Relaxed structures from a DFT study of an adatom of C on free-standing monolayer 1T-PtSe2

They can include metastable forms and reference structures, such as a clean host or a free molecule. Learned potentials proposed many of the starting structures, and made any amorphous part.

A slab (CPt25Se50, charge -2), relaxed in rev-vdW-DF2:
76
Lattice="18.5935 0 0 -9.2967 16.1024 0 0 0 19" pbc="T T F"
Se 14.53 4.545 7.752
Se 12.94 1.117 7.884
Se 16.623 1.146 7.871
Se 5.612 1.112 8.037
Se 9.277 1.113 7.962
Se 7.431 4.361 8.036
Se 11.094 4.389 7.964
Se 1.85 13.93 7.983
Se 5.586 13.911 8.008
Se 3.716 4.282 8.126
Se -1.827 7.465 8.089
Se 1.867 7.459 8.125
Se 5.563 7.523 8.117
Se 9.284 7.604 8.11
Se 12.996 7.572 8.065
Se -3.726 10.728 8.133
Se 0.009 10.688 8.064
Se 3.723 10.693 8.068
Se 7.457 10.756 8.146
Se -1.87 13.925 8.056
Se 0.09 4.151 8.226
Se 11.143 10.85 8.23
Se -5.572 13.942 8.24
Se 1.89 1.012 8.262
Se 9.364 14 8.264
Pt 14.791 0.026 9.227
Pt 12.962 3.263 9.227
Pt 7.47 0.003 9.343
Pt 11.141 0.012 9.265
Pt 9.289 3.248 9.319
Pt 16.699 3.191 9.299
Pt 3.707 12.875 9.338
Pt 18.418 0.084 9.391
Pt 5.621 3.23 9.402
Pt 0.01 6.365 9.444
Pt 14.857 6.438 9.355
Pt 7.44 6.473 9.416
Pt 11.145 6.479 9.377
Pt -1.842 9.621 9.408
Pt 1.861 9.629 9.409
Pt 5.574 9.67 9.437
Pt 0.014 12.863 9.355
Pt 7.421 12.916 9.449
Pt 3.719 6.412 9.461
Pt -5.577 9.692 9.477
Pt 9.297 9.715 9.504
Pt -3.673 12.86 9.475
Pt -5.463 16.08 9.529
Pt 1.938 3.127 9.606
Pt -7.397 12.937 9.655
Se 14.811 2.18 10.507
Se 11.163 2.144 10.601
Se -1.91 5.255 10.646
Se 12.997 5.347 10.638
Se 0.035 15.029 10.646
Se 3.675 15.046 10.612
Se 7.48 2.127 10.692
Se 9.308 5.364 10.691
Se -3.694 8.552 10.749
Se 0.004 8.552 10.737
Se -1.792 11.773 10.736
Se 1.865 11.809 10.689
Se 5.534 11.841 10.726
Se 7.264 15.116 10.665
Se 3.886 2.127 10.832
Se 1.872 5.339 10.818
Se 5.612 5.357 10.753
Se 3.715 8.582 10.759
Se 7.428 8.604 10.783
Se 11.168 8.592 10.782
Se -3.565 15.015 10.787
Se -5.491 11.822 10.896
Se 9.248 11.862 10.876
C -8.513 15.994 11.149
Se 0.422 1.748 11.248
Se -6.97 14.956 11.216
